Relaxed crystal structures

V3O4 (Fd-3m), relaxed in r2SCAN:
{"group": "Fd-3m", "origin": 2, "cell": {"a": 8.417}, "sites": [["V", "8a", 0.125, 0.125, 0.125], ["V", "16d", 0.5, 0.5, 0.5], ["O", "32e", 0.2554, 0.2554, 0.2554]]}

V6O7 (R-3), relaxed in r2SCAN:
{"group": "R-3", "cell": {"a": 7.821, "c": 7.38}, "sites": [["V", "18f", 0.4302, 0.1486, 0.0121], ["O", "3b", 0, 0, 0.5], ["O", "18f", 0.2023, 0.9446, 0.1699]]}

V7O8 (I-42m), relaxed in r2SCAN:
{"group": "I-42m", "cell": {"a": 5.92, "c": 8.52}, "sites": [["V", "2a", 0, 0, 0], ["V", "4c", 0, 0.5, 0], ["V", "8i", 0.2493, 0.2493, 0.27], ["O", "4d", 0, 0.5, 0.25], ["O", "4e", 0, 0, 0.241], ["O", "8i", 0.2396, 0.2396, 0.0182]]}

V5O6 (P3112), relaxed in r2SCAN:
{"group": "P3_112", "cell": {"a": 5.125, "c": 14.64}, "sites": [["V", "3a", 0.4403, 0.5597, "1/3"], ["V", "3a", 0.7729, 0.2271, "1/3"], ["V", "3b", 0.0995, 0.9005, "5/6"], ["V", "3b", 0.4464, 0.5536, "5/6"], ["V", "3b", 0.7938, 0.2062, "5/6"], ["O", "6c", 0.1068, 0.2326, 0.416], ["O", "6c", 0.4628, 0.8882, 0.4232], ["O", "6c", 0.7501, 0.532, 0.4228]]}

V13O16 (I-43m), relaxed in r2SCAN:
{"group": "I-43m", "cell": {"a": 8.392}, "sites": [["V", "2a", 0, 0, 0], ["V", "24g", 0.1272, 0.1272, 0.3689], ["O", "8c", 0.1286, 0.1286, 0.1286], ["O", "24g", 0.3762, 0.3762, 0.115]]}

VO (Pm-3m), relaxed in r2SCAN:
{"group": "Pm-3m", "cell": {"a": 3.901}, "sites": [["V", "3c", 0, 0.5, 0.5], ["O", "3d", 0.5, 0, 0]]}

CaVO3 (R-3c), relaxed in PBEsol:
{"group": "R-3c", "cell": {"a": 5.308, "c": 12.883}, "sites": [["Ca", "6a", 0, 0, 0.25], ["V", "6b", 0, 0, 0], ["O", "18e", 0.554, 0, 0.25]]}

VO (R-3), relaxed in r2SCAN:
{"group": "R-3", "cell": {"a": 7.705, "c": 7.043}, "sites": [["V", "18f", 0.4504, 0.1663, 0.9934], ["O", "18f", 0.2056, 0.9503, 0.1681]]}

V12O13 (R-3), relaxed in r2SCAN:
{"group": "R-3", "cell": {"a": 7.768, "c": 14.612}, "sites": [["V", "18f", 0.2211, 0.1767, 0.0851], ["V", "18f", 0.2364, 0.1828, 0.5895], ["O", "3b", 0, 0, 0.5], ["O", "18f", 0.7899, 0.0487, 0.8342], ["O", "18f", 0.8002, 0.058, 0.333]]}
